Relaxed crystal structures

Cu2CdSnTe2Se2 (Fmm2), relaxed in r2SCAN+rVV10:
{"group": "Fmm2", "cell": {"a": 8.509, "b": 8.541, "c": 11.839}, "sites": [["Cu", "8b", 0.25, 0.25, 0], ["Cd", "4a", 0, 0, 0.2267], ["Sn", "4a", 0, 0, 0.7333], ["Te", "8c", 0, 0.2505, 0.881], ["Se", "8d", 0.242, 0, 0.5982]]}
